Relaxed point defects in Ca5Ge2As6 (Pbam)

Each is one defect in a periodic cell, named by the atoms that it adds and removes. Nearby atoms may have rearranged, and its site needn't be the most stable one. Unless it was free, the lattice is the bulk crystal's, which may come from another functional.

Ca in place of one Ge atom (As36Ca31Ge11, charge -2), loosely relaxed in r2SCAN:
78
Lattice="-11.8098 0 0 0 0 -12.0887 0 -13.297 0" pbc="T T T"
Ca -5.899 -6.645 -12.087
Ca -7.47 -12.436 -12.042
Ca -10.356 -10.047 -12.033
Ca -4.373 -0.897 -12.025
As -9.793 -12.121 -10.073
Ge -2.537 -11.907 -10.077
As -4.968 -11.793 -10.076
Ge -8.434 -8.018 -10.073
As -10.879 -7.874 -10.073
As -3.875 -7.632 -10.074
As -7.891 -5.615 -10.077
Ge -3.382 -5.214 -10.079
As -0.944 -5.247 -10.078
Ca -9.351 -1.584 -10.073
As -6.532 -1.554 -10.076
As -1.958 -1.002 -10.071
Ca -7.471 -12.435 -8.108
As -1.554 -10.698 -8.062
Ca -10.357 -10.045 -8.114
As -7.446 -9.238 -8.058
Ca -1.532 -7.517 -8.055
Ca -5.9 -6.645 -8.062
Ca -4.374 -0.894 -8.122
Ca -11.768 -13.283 -8.032
Ca -4.439 -9.828 -8.043
Ca -10.258 -5.71 -8.012
As -4.351 -4.058 -8.032
Ca -7.328 -3.443 -8.009
Ca -1.428 -3.204 -8.009
As -10.334 -2.718 -7.725
As -4.975 -11.902 -6.055
As -9.783 -12.275 -6.039
Ge -2.547 -11.894 -6.046
Ge -8.42 -8.064 -6.04
As -10.86 -8.012 -6.036
As -3.914 -7.688 -6.038
As -7.899 -5.665 -6.033
Ge -3.399 -5.28 -6.033
As -0.985 -5.302 -6.013
Ge -9.307 -1.418 -5.984
As -6.858 -1.376 -6.017
As -2.035 -0.989 -6.033
Ca -11.803 -13.284 -4.03
Ca -7.477 -12.422 -4.033
As -1.556 -10.692 -4.036
Ca -10.357 -10.097 -4.031
Ca -4.459 -9.873 -4.029
As -7.453 -9.27 -4.027
Ca -1.564 -7.544 -4.026
Ca -5.907 -6.67 -4.03
Ca -10.288 -5.752 -4.034
As -4.377 -4.067 -4.033
Ca -7.375 -3.448 -4.03
Ca -1.462 -3.193 -4.035
As -10.255 -2.566 -4.027
Ca -4.404 -0.881 -4.026
As -0.984 -5.291 -2.054
Ge -9.312 -1.418 -2.07
As -9.787 -12.275 -2.023
As -4.972 -11.905 -2.005
Ge -2.544 -11.894 -2.018
Ge -8.423 -8.063 -2.017
As -10.864 -8.015 -2.023
As -3.912 -7.688 -2.023
As -7.901 -5.665 -2.029
Ge -3.397 -5.28 -2.036
As -6.859 -1.37 -2.043
As -2.033 -0.99 -2.027
As -10.338 -2.719 -0.328
Ca -10.258 -5.71 -0.053
Ca -7.329 -3.441 -0.056
Ca -1.43 -3.201 -0.055
Ca -11.768 -13.283 -0.026
As -1.553 -10.697 -0.006
Ca -4.438 -9.828 -0.017
As -7.448 -9.237 -0.003
Ca -1.53 -7.516 0
As -4.351 -4.059 -0.036
